Relaxed point defects in MgHgZn2Te4 (I-42m)

Each is one defect in a periodic cell, named by the atoms that it adds and removes. Nearby atoms may have rearranged, and its site needn't be the most stable one. Unless it was free, the lattice is the bulk crystal's, which may come from another functional.

Mg in place of one Te atom (Hg6Mg7Te23Zn12, charge +1, atomic moments summing to 0.4 μB), relaxed in r2SCAN+rVV10:
48
Lattice="3.1217 -9.3652 -6.3519 3.1217 9.3652 -6.3519 9.3652 -3.1217 6.3519" pbc="T T T"
Zn 6.202 -3.163 -9.559
Zn 9.651 -0.296 -9.28
Zn 6.034 3.342 -9.349
Te 7.79 -1.593 -8.066
Te 4.672 1.555 -8.081
Te 4.778 -4.724 -7.998
Mg 3.183 -3.131 -6.472
Mg 9.262 -3.23 -6.372
Hg 5.184 -7.275 -6.293
Hg 6.267 0.025 -6.288
Mg 9.353 3.13 -6.31
Hg 12.593 -0.223 -6.224
Hg 6.06 6.395 -6.234
Te 7.633 -4.856 -4.756
Te 14.198 -4.543 -4.689
Te 4.658 -1.602 -4.681
Te 10.8 -1.646 -4.658
Te 7.821 1.613 -4.615
Te 4.656 4.63 -4.649
Mg 5.778 -6.698 -3.566
Zn 9.417 -6.156 -3.279
Zn 6.326 -3.093 -3.262
Zn 12.491 -3.126 -3.242
Zn 9.364 0.029 -3.166
Zn 3.253 0.06 -3.175
Zn 6.215 3.116 -3.115
Te 10.976 -10.912 -1.785
Te 1.564 -1.505 -1.789
Te 7.84 -7.752 -1.698
Te 10.964 -4.679 -1.744
Te 4.714 -4.626 -1.681
Te 7.792 -1.534 -1.729
Te 10.968 1.555 -1.718
Te 7.794 4.732 -1.716
Te 4.614 1.661 -1.621
Mg 0.121 0.126 -0.065
Mg 6.275 0.112 -0.112
Hg 9.429 -3.056 -0.009
Mg 12.483 -0.013 -0.027
Hg 9.446 3.212 0
Te 10.941 -7.729 1.64
Te 4.8 -1.515 1.63
Te 7.81 -4.675 1.667
Te 10.982 -1.52 1.727
Te 7.83 1.591 1.651
Zn 9.341 -6.224 3.159
Zn 6.261 -3.139 3.155
Zn 9.435 0.13 3.162

Mg in place of one Te atom (Hg6Mg7Te23Zn12, charge +3, atomic moments summing to 0.5 μB), loosely relaxed in r2SCAN+rVV10:
48
Lattice="3.1217 -9.3652 -6.3519 3.1217 9.3652 -6.3519 9.3652 -3.1217 6.3519" pbc="T T T"
Zn 6.233 -3.22 -9.582
Zn 9.766 -0.503 -9.246
Zn 5.735 3.527 -9.235
Te 4.659 -4.704 -8.058
Te 7.739 -1.58 -8.123
Te 4.643 1.512 -8.118
Mg 9.332 -3.135 -6.499
Mg 3.16 -3.11 -6.426
Mg 9.305 3.067 -6.354
Hg 6.056 -6.429 -6.306
Hg 6.26 0.049 -6.294
Hg 12.609 -0.371 -6.184
Hg 5.89 6.368 -6.167
Te 4.652 -1.584 -4.698
Te 4.596 4.518 -4.656
Te 7.876 -4.619 -4.635
Te 14.112 -4.637 -4.633
Te 10.761 -1.649 -4.646
Te 7.808 1.588 -4.615
Mg 6.032 -6.451 -3.534
Zn 12.388 3.086 -3.251
Zn 9.339 6.139 -3.269
Zn 9.491 -6.23 -3.213
Zn 12.414 -3.148 -3.243
Zn 6.268 -3.002 -3.217
Zn 3.165 0.038 -3.246
Zn 9.338 0.026 -3.15
Zn 6.23 3.104 -3.134
Te 10.897 -10.926 -1.869
Te 1.574 -1.602 -1.862
Te 7.778 -7.811 -1.779
Te 4.678 -4.705 -1.781
Te 10.957 -4.695 -1.703
Te 7.786 -1.528 -1.702
Te 4.655 1.535 -1.697
Te 10.942 1.531 -1.721
Te 7.794 4.684 -1.733
Mg 12.185 5.928 -0.395
Mg 12.423 -0.091 -0.071
Mg 6.273 0.056 -0.064
Hg 9.356 -3.117 -0.019
Hg 9.407 3.145 -0.001
Te 10.843 -7.734 1.542
Te 4.763 -1.634 1.543
Te 7.762 -4.738 1.616
Te 10.924 -1.571 1.689
Te 7.808 1.546 1.658
Zn 9.409 0.041 3.1

Mg in place of one Te atom (Hg6Mg7Te23Zn12, charge -1, atomic moments summing to 0.5 μB), relaxed in r2SCAN+rVV10:
48
Lattice="3.1217 -9.3652 -6.3519 3.1217 9.3652 -6.3519 9.3652 -3.1217 6.3519" pbc="T T T"
Zn 8.72 -0.402 -10.037
Zn 6.227 -3.101 -9.592
Te 4.558 -4.527 -8.202
Te 4.678 1.573 -8.092
Te 7.8 -1.764 -7.952
Hg 5.148 -6.875 -6.644
Hg 12.443 -0.16 -6.447
Hg 6.24 -0.038 -6.362
Mg 3.158 3.13 -6.365
Mg 9.269 -3.389 -6.294
Mg 3.804 -9.097 -5.853
Te 7.558 -4.927 -4.692
Te 14.233 -4.493 -4.731
Te 10.812 -1.679 -4.688
Te 7.858 1.591 -4.708
Te 4.709 4.695 -4.691
Te 4.626 -1.6 -4.648
Mg 5.65 -7.123 -3.941
Zn 3.104 -6.216 -3.225
Zn 9.32 -6.227 -3.156
Zn 6.259 -3.151 -3.208
Zn 12.515 -3.132 -3.239
Zn 9.365 0.005 -3.206
Zn 6.269 3.113 -3.207
Zn 3.185 0.044 -3.142
Te 7.702 -7.851 -1.821
Te 4.7 -4.697 -1.686
Te 10.921 -4.657 -1.749
Te 7.75 -1.513 -1.739
Te 10.974 1.536 -1.721
Te 4.657 1.683 -1.701
Te 7.829 4.692 -1.718
Te 11.134 -11.037 -1.573
Te 1.564 -1.453 -1.638
Mg 6.171 0.066 -0.077
Mg 6.341 -6.247 -0.037
Mg 12.436 -6.229 -0.039
Hg 9.38 -3.036 -0.002
Hg 9.464 3.181 0.039
Hg 3.223 -2.981 0.054
Te 7.751 1.589 1.64
Te 10.885 -7.801 1.653
Te 7.838 -4.697 1.705
Te 10.962 -1.489 1.721
Te 4.84 -1.504 1.798
Zn 9.424 -6.208 3.22
Zn 9.268 0.04 3.161
Zn 6.371 -3.109 3.257

Mg in place of one Te atom (Hg6Mg7Te23Zn12, charge -3, atomic moments summing to 0.5 μB), relaxed in r2SCAN+rVV10:
48
Lattice="3.1217 -9.3652 -6.3519 3.1217 9.3652 -6.3519 9.3652 -3.1217 6.3519" pbc="T T T"
Zn 8.802 -0.345 -10.177
Zn 5.954 2.559 -10.077
Zn 6.24 -3.06 -9.513
Te 4.646 -4.591 -8.126
Te 7.854 -1.678 -7.949
Te 4.532 1.567 -7.937
Hg 5.556 -6.936 -6.517
Hg 6.234 -0.028 -6.348
Mg 3.128 3.223 -6.268
Mg 9.347 -3.219 -6.241
Mg 3.734 -8.759 -5.536
Te 7.667 -4.829 -4.744
Te 7.904 1.615 -4.71
Te 4.749 4.786 -4.669
Te 14.225 -4.442 -4.635
Te 4.641 -1.623 -4.626
Te 10.929 -1.586 -4.644
Mg 5.464 -7.04 -3.8
Zn 9.233 -6.277 -3.173
Zn 6.256 -3.222 -3.174
Zn 9.41 0.018 -3.186
Zn 6.33 3.19 -3.235
Zn 12.455 -3.154 -3.117
Zn 3.159 0.006 -3.123
Te 7.592 -7.888 -1.877
Te 4.653 -4.856 -1.835
Te 4.805 1.61 -1.794
Te 10.883 -4.772 -1.711
Te 7.786 -1.541 -1.739
Te 10.964 1.609 -1.671
Te 7.845 4.752 -1.673
Te 11.206 -11.044 -1.504
Te 1.464 -1.258 -1.525
Hg 3.284 -2.954 -0.162
Hg 9.451 -9.262 -0.132
Mg 6.325 -6.206 -0.097
Mg 12.461 -6.299 0.001
Hg 9.395 -3.087 0.016
Mg 6.242 0.038 -0.05
Hg 9.47 3.253 0.132
Te 7.802 -4.695 1.722
Te 10.962 -1.494 1.739
Te 7.781 1.569 1.697
Te 10.891 -7.673 1.802
Te 4.894 -1.55 1.761
Zn 9.314 0.015 3.24
Zn 9.444 -6.077 3.306
Zn 6.412 -3.047 3.301

Hg in place of one Te atom (Hg7Mg6Te23Zn12, charge -2), relaxed in r2SCAN+rVV10:
48
Lattice="3.1217 -9.3652 -6.3519 3.1217 9.3652 -6.3519 9.3652 -3.1217 6.3519" pbc="T T T"
Zn 9.422 -0.234 -9.686
Zn 6.037 3.132 -9.641
Zn 6.301 -3.01 -9.504
Te 4.709 -4.563 -8.123
Te 7.931 -1.694 -7.916
Te 4.527 1.632 -7.916
Hg 5.354 -7.072 -6.574
Hg 6.268 -0.003 -6.413
Mg 3.486 -9.031 -6.301
Hg 12.449 0.026 -6.324
Mg 9.241 -3.366 -6.183
Mg 3.074 3.206 -6.229
Te 7.522 -5.001 -4.783
Te 14.29 -4.396 -4.656
Te 4.674 -1.61 -4.696
Te 10.867 -1.645 -4.657
Te 7.883 1.603 -4.7
Te 4.729 4.759 -4.641
Hg 4.552 -7.964 -3.926
Zn 6.237 -3.267 -3.268
Zn 9.255 -6.253 -3.248
Zn 3.236 0.012 -3.173
Zn 9.381 0.002 -3.194
Zn 6.328 3.159 -3.206
Zn 12.51 -3.079 -3.146
Te 7.771 -7.871 -1.759
Te 10.907 -4.72 -1.791
Te 7.774 -1.587 -1.798
Te 4.759 1.636 -1.757
Te 11.01 -10.902 -1.658
Te 4.625 -4.729 -1.739
Te 1.583 -1.484 -1.69
Te 10.951 1.578 -1.686
Te 7.83 4.767 -1.685
Mg 6.265 -6.247 -0.113
Mg 12.482 -6.235 -0.085
Mg 6.323 0.083 -0.128
Hg 9.417 -3.075 -0.026
Hg 3.261 -3.036 0.005
Hg 9.525 3.322 0.072
Te 7.792 -4.713 1.647
Te 7.834 1.633 1.627
Te 10.87 -7.65 1.679
Te 4.968 -1.547 1.664
Te 10.929 -1.52 1.777
Zn 9.355 -6.159 3.21
Zn 6.375 -3.119 3.211
Zn 9.35 0.124 3.2

Zn in place of one Te atom (Hg6Mg6Te23Zn13, charge -2), relaxed in r2SCAN+rVV10:
48
Lattice="3.1217 -9.3652 -6.3519 3.1217 9.3652 -6.3519 9.3652 -3.1217 6.3519" pbc="T T T"
Zn 6.167 3.046 -9.677
Zn 6.297 -3.028 -9.499
Te 4.714 -4.586 -8.104
Te 4.568 1.629 -7.953
Te 7.92 -1.667 -7.942
Hg 5.376 -7.028 -6.441
Hg 6.258 -0.009 -6.401
Mg 3.5 -9.019 -6.279
Mg 3.106 3.195 -6.257
Mg 9.236 -3.336 -6.205
Te 7.533 -4.98 -4.774
Te 14.297 -4.398 -4.65
Te 4.669 -1.61 -4.679
Te 10.869 -1.635 -4.661
Te 7.869 1.607 -4.683
Te 4.731 4.756 -4.643
Zn 4.656 -7.847 -4.014
Zn 6.17 -9.499 -3.393
Zn 9.255 -6.257 -3.232
Zn 6.249 -3.251 -3.242
Zn 3.23 0.024 -3.164
Zn 9.381 0.007 -3.192
Zn 6.309 3.159 -3.185
Zn 12.509 -3.076 -3.149
Te 7.751 -7.861 -1.757
Te 10.913 -4.72 -1.784
Te 7.78 -1.576 -1.777
Te 4.646 -4.725 -1.723
Te 1.595 -1.469 -1.665
Te 4.736 1.64 -1.726
Te 10.963 1.582 -1.689
Te 7.829 4.767 -1.674
Te 11.018 -10.89 -1.636
Mg 6.278 -6.235 -0.079
Mg 12.479 -6.245 -0.071
Mg 6.303 0.075 -0.104
Hg 9.331 -9.297 0.035
Hg 9.422 -3.079 -0.016
Hg 3.289 -3.031 0.021
Hg 9.53 3.317 0.074
Te 7.833 1.633 1.634
Te 10.919 -7.686 1.719
Te 7.801 -4.697 1.684
Te 4.921 -1.504 1.715
Te 10.945 -1.509 1.765
Zn 9.392 -6.161 3.217
Zn 6.36 -3.091 3.228
Zn 9.352 0.118 3.199

Zn in place of one Te atom (Hg6Mg6Te23Zn13, charge -4), loosely relaxed in r2SCAN+rVV10:
48
Lattice="3.1217 -9.3652 -6.3519 3.1217 9.3652 -6.3519 9.3652 -3.1217 6.3519" pbc="T T T"
Zn 8.743 -0.696 -10.345
Zn 6.139 -3.098 -9.434
Zn 6.285 2.883 -9.419
Te 4.575 -4.669 -8.065
Te 7.811 -1.697 -7.968
Te 4.519 1.551 -7.879
Hg 6.205 -0.069 -6.297
Hg 5.577 -6.755 -6.15
Mg 9.482 -3.036 -6.232
Mg 3.071 3.188 -6.24
Mg 3.676 -8.993 -5.851
Te 7.711 -4.652 -4.893
Te 11.116 -1.32 -4.823
Te 4.534 -1.693 -4.694
Te 7.885 1.598 -4.695
Te 14.179 -4.471 -4.608
Te 4.688 4.777 -4.641
Zn 4.976 -7.755 -3.844
Zn 9.083 -6.245 -3.285
Zn 6.244 -3.198 -3.269
Zn 12.399 -2.988 -3.234
Zn 9.467 -0.048 -3.245
Zn 6.275 3.151 -3.206
Zn 3.169 -0.009 -3.144
Zn 12.635 3.149 -2.965
Te 7.222 -7.864 -2.297
Te 10.865 -4.696 -1.869
Te 7.774 -1.534 -1.785
Te 4.706 1.625 -1.735
Te 7.824 4.739 -1.687
Te 4.796 -4.714 -1.628
Te 10.905 1.589 -1.617
Te 11.085 -11.084 -1.463
Te 1.558 -1.365 -1.508
Hg 10.018 -8.082 -0.947
Mg 6.407 -6.365 -0.126
Hg 3.316 -3.006 -0.069
Mg 6.223 0.02 -0.087
Mg 12.189 -6.422 -0.028
Hg 9.4 -3.121 -0.047
Hg 9.399 3.239 0.18
Te 7.928 -4.863 1.682
Te 10.899 -1.538 1.75
Te 7.723 1.531 1.703
Te 4.983 -1.631 1.777
Te 11.067 -7.792 2.108
Zn 6.534 -3.22 3.284
Zn 9.235 -0.066 3.302

Zn in place of one Te atom (Hg6Mg6Te23Zn13, charge -1, atomic moments summing to 0.5 μB), relaxed in r2SCAN+rVV10:
48
Lattice="3.1217 -9.3652 -6.3519 3.1217 9.3652 -6.3519 9.3652 -3.1217 6.3519" pbc="T T T"
Zn 6.276 -3.037 -9.543
Zn 9.391 -0.06 -9.457
Zn 6.204 3.123 -9.459
Te 4.728 -4.61 -8.108
Te 7.883 -1.65 -7.961
Te 4.607 1.595 -7.979
Hg 5.344 -7.078 -6.506
Mg 3.421 -9.055 -6.394
Hg 6.263 -0.014 -6.341
Hg 12.483 -0.011 -6.293
Mg 3.113 3.178 -6.295
Mg 9.24 -3.327 -6.226
Te 7.534 -4.975 -4.794
Te 14.286 -4.413 -4.694
Te 4.663 -1.632 -4.679
Te 10.855 -1.643 -4.653
Te 7.862 1.606 -4.659
Te 4.708 4.725 -4.646
Zn 4.747 -7.766 -4.01
Zn 9.291 -6.21 -3.271
Zn 6.292 -3.229 -3.266
Zn 12.515 -3.099 -3.182
Zn 3.23 0.022 -3.192
Zn 9.374 0.002 -3.177
Zn 6.293 3.157 -3.174
Te 10.932 -4.715 -1.781
Te 7.767 -1.567 -1.762
Te 10.988 -10.878 -1.714
Te 7.834 -7.788 -1.683
Te 4.702 -4.677 -1.676
Te 1.589 -1.491 -1.717
Te 4.711 1.631 -1.724
Te 10.967 1.568 -1.703
Te 7.816 4.767 -1.689
Mg 12.486 -6.269 -0.079
Mg 6.273 0.074 -0.089
Mg 6.279 -6.229 -0.022
Hg 9.419 -3.077 -0.031
Hg 3.192 -3.032 0.031
Hg 9.513 3.293 0.032
Te 7.831 1.635 1.619
Te 10.968 -7.76 1.731
Te 7.812 -4.674 1.696
Te 4.802 -1.458 1.718
Te 10.956 -1.516 1.733
Zn 9.388 -6.202 3.188
Zn 6.297 -3.078 3.187
Zn 9.372 0.126 3.155

One interstitial Zn atom (Hg16Mg16Te64Zn33, charge +2), relaxed in r2SCAN+rVV10:
129
Lattice="12.487 12.487 0 -12.487 12.487 0 0 12.487 12.7038" pbc="T T T"
Hg -3.128 9.339 0.003
Mg 6.224 12.499 0.003
Mg 6.232 18.721 0.002
Te -1.538 4.719 1.698
Te -4.722 7.773 1.698
Te 1.51 7.767 1.708
Te -1.547 10.948 1.688
Te 4.662 10.944 1.654
Te -7.775 10.961 1.698
Te -10.963 14.02 1.702
Te -4.728 14.006 1.709
Te 1.525 14.017 1.697
Te 7.767 14.055 1.675
Te -7.797 17.186 1.686
Te -1.545 17.156 1.652
Te 4.687 17.181 1.69
Te -4.715 20.266 1.704
Te 1.56 20.262 1.672
Te -1.559 23.422 1.709
Zn 3.089 12.454 3.149
Zn -0.042 15.574 3.148
Zn 0.002 3.142 3.157
Zn 3.104 6.234 3.153
Zn -3.119 6.262 3.164
Zn -6.234 9.371 3.162
Zn -0.022 9.367 3.165
Zn 6.098 9.378 3.18
Zn -9.346 12.502 3.159
Zn -3.122 12.474 3.165
Zn 9.346 12.624 3.191
Zn -6.263 15.593 3.155
Zn 6.267 15.649 3.159
Zn -3.107 18.594 3.176
Zn 3.16 18.766 3.157
Zn -3.137 21.84 3.22
Zn 0.129 21.836 3.19
Te -1.584 7.828 4.64
Te -4.653 10.897 4.63
Te 1.574 10.894 4.629
Te -7.829 14.074 4.645
Te -1.587 14.054 4.64
Te 4.663 14.065 4.584
Te -10.894 17.138 4.631
Te -4.686 17.12 4.648
Te 1.586 17.142 4.57
Te 7.838 17.161 4.629
Te 4.68 20.32 4.639
Te -7.845 20.278 4.661
Te -1.552 20.275 4.663
Te -4.706 23.429 4.661
Te 1.611 23.417 4.651
Te -1.553 26.577 4.663
Mg 3.087 9.344 6.321
Mg -3.126 9.359 6.332
Hg -0.006 12.458 6.345
Mg -9.368 15.605 6.34
Mg -3.144 15.566 6.325
Mg 3.115 15.599 6.299
Mg 9.37 15.634 6.324
Hg 6.238 18.703 6.345
Hg 12.475 18.7 6.329
Mg 3.142 21.85 6.326
Hg 6.229 24.931 6.331
Hg -6.265 18.679 6.379
Mg -3.13 21.85 6.407
Hg 0.015 24.964 6.378
Hg 5.961 12.72 6.616
Hg 0.262 18.397 6.63
Te -1.601 10.894 8.047
Te -4.684 14.063 8.035
Te 1.579 14.078 8.024
Te 4.636 17.13 8.031
Te -10.913 20.301 8.035
Te 7.821 20.316 8.033
Te -7.853 17.127 8.072
Te -1.666 17.092 8.099
Te -4.678 20.302 8.053
Te 1.598 20.351 8.064
Te -7.884 23.321 8.093
Te -1.588 23.392 8.061
Te 4.638 23.384 8.053
Te -4.62 26.59 8.07
Te 1.588 26.569 8.055
Te -1.59 29.623 8.05
Zn 0.008 9.375 9.483
Zn -3.128 12.492 9.483
Zn 3.088 12.495 9.525
Zn 0.002 15.58 9.528
Zn 6.239 15.632 9.52
Zn -9.377 18.736 9.521
Zn 3.129 18.722 9.512
Zn 9.349 18.725 9.482
Zn 6.236 21.841 9.487
Zn -0.021 21.854 9.545
Zn -3.118 24.955 9.547
Zn 3.112 24.971 9.521
Zn -0.002 28.097 9.521
Zn 6.245 28.086 9.523
Zn -3.146 18.753 9.56
Zn -6.218 21.84 9.555
Te -1.487 32.705 10.943
Te -1.552 14.007 10.983
Te -4.719 17.191 10.998
Te 1.534 17.19 10.973
Te -7.774 20.254 10.984
Te -1.534 20.26 10.995
Te 4.708 20.271 10.973
Te -10.955 23.421 10.993
Te -4.705 23.438 11.002
Te 1.531 23.437 10.988
Te 7.739 23.472 10.961
Te -7.774 26.505 10.963
Te -1.526 26.502 10.979
Te 4.708 26.502 10.981
Te -4.691 29.683 10.986
Te 1.542 29.675 10.989
Hg 9.359 21.819 12.48
Mg 6.185 18.672 12.637
Mg 0.035 12.52 12.653
Hg -3.095 15.631 12.683
Hg 3.114 15.576 12.669
Mg 0.002 18.717 12.688
Hg 3.065 21.79 12.674
Hg -9.317 21.857 12.684
Mg -6.252 24.976 12.687
Mg -0.006 24.964 12.696
Hg -3.159 28.015 12.675
Hg 3.114 28.061 12.682
Mg 0.02 31.193 12.702

One Zn vacancy (Hg16Mg16Te64Zn31, charge -2), relaxed in r2SCAN+rVV10:
127
Lattice="12.487 12.487 0 -12.487 12.487 0 0 12.487 12.7038" pbc="T T T"
Hg 3.091 9.329 0.023
Mg 6.258 12.516 0.007
Mg -6.266 18.709 0.01
Hg -3.095 21.862 0.022
Hg -3.044 3.288 0.082
Mg -0.075 6.187 0.068
Mg -12.419 12.555 0.066
Hg -9.466 15.425 0.096
Te -4.724 7.789 1.706
Te 1.53 7.752 1.732
Te -7.782 10.947 1.699
Te -1.533 10.95 1.694
Te 4.707 10.963 1.691
Te -4.72 14.018 1.71
Te 1.531 14.025 1.705
Te 7.791 14.048 1.688
Te -7.809 17.179 1.684
Te -1.547 17.197 1.696
Te 4.704 17.206 1.7
Te -4.722 20.265 1.701
Te 1.516 20.271 1.707
Te -1.543 23.471 1.717
Te -1.44 4.639 1.84
Te -11.082 14.103 1.864
Zn -3.055 6.234 3.082
Zn -9.445 12.507 3.079
Zn -0.007 9.339 3.182
Zn -6.248 9.369 3.17
Zn 6.243 9.377 3.179
Zn -3.122 12.478 3.169
Zn 3.136 12.496 3.18
Zn -6.283 15.616 3.168
Zn -0.003 15.615 3.174
Zn 6.279 15.62 3.167
Zn -3.135 18.736 3.179
Zn 3.118 18.743 3.171
Zn -0.002 21.889 3.183
Zn -9.384 18.67 3.269
Zn -3.097 25.056 3.257
Te -10.967 17.033 4.487
Te -1.493 26.676 4.489
Te -4.65 10.898 4.645
Te 1.593 10.906 4.638
Te -7.859 14.068 4.624
Te 4.668 14.092 4.65
Te -4.662 17.14 4.641
Te 1.586 17.15 4.645
Te 7.867 17.154 4.622
Te -7.819 20.331 4.648
Te -1.592 20.323 4.648
Te -4.657 23.394 4.636
Te -1.565 7.812 4.663
Te -1.583 14.073 4.651
Te 4.654 20.322 4.656
Te 1.567 23.408 4.658
Mg -3.1 9.353 6.339
Hg -6.27 12.501 6.327
Mg -9.429 15.677 6.274
Hg -12.329 18.609 6.254
Hg 6.264 18.687 6.33
Mg 3.096 21.872 6.337
Hg -0.183 25.049 6.259
Mg -3.055 28.021 6.272
Hg 0.008 12.466 6.364
Mg -3.127 15.615 6.356
Mg 3.123 15.61 6.361
Hg -6.263 18.715 6.353
Hg -0.017 18.724 6.363
Mg -9.368 21.845 6.353
Mg -3.129 21.868 6.352
Hg -6.235 24.963 6.355
Te -7.854 17.133 8.048
Te -10.922 20.321 8.046
Te -4.666 20.321 8.049
Te 7.823 20.323 8.049
Te -4.649 26.578 8.039
Te 1.565 26.552 7.999
Te -1.581 29.639 8.012
Te -1.6 10.908 8.072
Te -4.659 14.071 8.056
Te 1.578 14.084 8.066
Te -1.592 17.139 8.075
Te 4.648 17.154 8.071
Te 1.587 20.315 8.059
Te -7.842 23.392 8.059
Te -1.586 23.382 8.068
Te 4.651 23.389 8.057
Zn 0.008 9.371 9.528
Zn -6.247 15.619 9.516
Zn -9.378 18.739 9.506
Zn -3.13 18.737 9.533
Zn 9.383 18.715 9.49
Zn -6.25 21.858 9.525
Zn 0.002 21.852 9.532
Zn 6.243 21.86 9.528
Zn -9.368 24.977 9.539
Zn -3.13 24.976 9.516
Zn 3.098 25.001 9.486
Zn -6.236 28.096 9.523
Zn 0.005 28.099 9.471
Zn -3.101 12.518 9.564
Zn 0.004 15.614 9.583
Zn 3.096 18.715 9.563
Te -1.544 14.045 11.041
Te -4.72 17.198 10.99
Te -7.787 20.267 10.984
Te -1.521 20.257 10.997
Te 4.71 20.271 10.995
Te -4.71 23.443 11
Te 1.549 23.446 10.993
Te 7.782 23.444 11.003
Te -10.964 23.453 11.01
Te -7.776 26.525 10.987
Te -1.527 26.516 10.976
Te 4.707 26.509 10.979
Te -4.701 29.692 10.994
Te 1.531 29.683 10.987
Te -1.54 32.753 10.982
Te 1.547 17.186 11.052
Mg -6.244 18.743 12.694
Hg -3.125 21.826 12.696
Mg -6.262 24.976 12.694
Mg -0.005 24.975 12.688
Hg -3.133 28.068 12.692
Hg 3.126 28.092 12.691
Mg -0.003 31.221 12.691
Hg 3.114 34.336 12.699

One Hg vacancy (Hg15Mg16Te64Zn32, charge -2), relaxed in r2SCAN+rVV10:
127
Lattice="12.487 12.487 0 -12.487 12.487 0 0 12.487 12.7038" pbc="T T T"
Mg 6.245 6.242 -0.001
Hg -9.41 15.534 0.024
Hg 9.356 15.6 0.023
Hg 3.133 21.821 0.029
Hg -3.073 21.873 0.024
Mg -0.002 24.976 0.024
Te -1.535 4.706 1.717
Te -4.721 7.781 1.709
Te 1.526 7.777 1.714
Te -1.545 10.95 1.686
Te -7.8 10.968 1.723
Te 4.702 10.952 1.701
Te -4.717 14.022 1.712
Te 1.529 14.027 1.703
Te 7.775 14.02 1.726
Te -7.796 17.184 1.693
Te -1.541 17.199 1.699
Te 4.7 17.202 1.697
Te -4.704 20.277 1.706
Te 1.515 20.281 1.733
Te -1.529 23.457 1.743
Te -10.979 14.007 1.759
Zn -3.125 6.244 3.171
Zn -0.019 9.364 3.175
Zn -3.126 12.477 3.173
Zn 3.132 12.504 3.175
Zn -6.272 15.596 3.19
Zn 0.006 15.624 3.175
Zn 6.244 15.622 3.173
Zn -9.377 18.709 3.19
Zn 3.127 18.747 3.171
Zn -3.102 18.758 3.191
Zn -6.226 21.871 3.191
Zn 6.227 21.858 3.171
Zn 0.104 21.954 3.277
Zn 3.024 24.865 3.279
Zn -3.039 25.086 3.265
Zn -0.116 28.015 3.269
Te -4.663 10.903 4.648
Te 1.592 10.902 4.637
Te -7.872 14.073 4.649
Te -1.582 14.074 4.646
Te -10.897 17.1 4.64
Te -4.655 17.147 4.635
Te 7.851 17.131 4.646
Te 1.59 17.158 4.648
Te -7.822 20.313 4.648
Te -1.581 20.362 4.648
Te -4.611 23.389 4.639
Te -1.58 7.82 4.659
Te 4.674 14.073 4.66
Te 4.642 20.34 4.658
Te 1.395 23.577 4.836
Te -1.416 26.387 4.813
Mg 3.127 15.615 6.349
Hg 6.24 18.711 6.326
Mg 9.36 21.847 6.348
Mg 3.03 21.941 6.268
Hg 6.174 24.951 6.346
Mg -3.039 28.011 6.267
Hg 0 12.467 6.352
Mg -3.126 15.613 6.352
Hg -6.241 18.71 6.376
Hg 0.001 18.777 6.352
Mg -9.361 21.848 6.352
Mg -3.028 21.947 6.429
Hg -6.178 24.955 6.355
Mg 3.035 28.009 6.43
Hg -0.002 31.132 6.35
Te -1.395 23.576 7.868
Te 1.412 26.386 7.886
Te -4.676 14.071 8.038
Te -10.911 20.308 8.039
Te -4.642 20.345 8.04
Te -1.594 10.9 8.064
Te 1.582 14.077 8.054
Te -7.856 17.129 8.053
Te 4.657 17.147 8.067
Te -1.591 17.158 8.053
Te 7.822 20.312 8.054
Te 1.584 20.362 8.053
Te -7.826 23.392 8.052
Te 4.608 23.385 8.061
Te -4.614 26.562 8.051
Te -1.593 29.585 8.061
Zn -0.105 21.949 9.425
Zn -3.024 24.867 9.422
Zn 3.031 25.079 9.433
Zn 0.111 28.012 9.432
Zn -3.134 12.504 9.526
Zn -6.249 15.617 9.526
Zn -0.006 15.625 9.527
Zn -3.134 18.748 9.527
Zn 3.104 18.757 9.511
Zn -12.469 21.851 9.527
Zn -6.228 21.86 9.529
Zn 6.225 21.87 9.51
Zn -9.362 24.966 9.528
Zn -6.213 28.083 9.512
Zn -3.11 31.196 9.511
Zn 3.119 31.216 9.528
Te -1.51 26.494 10.944
Te -1.533 14.03 10.998
Te -4.705 17.2 10.998
Te 1.544 17.197 11.003
Te -7.772 20.269 10.987
Te -1.52 20.279 10.967
Te 4.705 20.277 10.997
Te -10.942 23.437 11.014
Te 7.785 23.438 11
Te -4.687 23.455 10.978
Te 1.527 23.452 10.959
Te -7.77 26.509 10.99
Te 4.704 26.504 10.971
Te -4.689 29.669 11.01
Te 1.532 29.678 10.982
Te -1.53 32.752 10.987
Mg -6.246 18.732 12.699
Mg -0.015 18.732 12.699
Hg -3.133 21.821 12.673
Hg 3.074 21.871 12.68
Mg -6.243 24.957 12.702
Mg 0.001 24.974 12.675
Mg 6.241 24.986 12.699
Hg -3.073 28.022 12.681
Hg 3.126 28.083 12.676
Mg 0.014 31.22 12.702
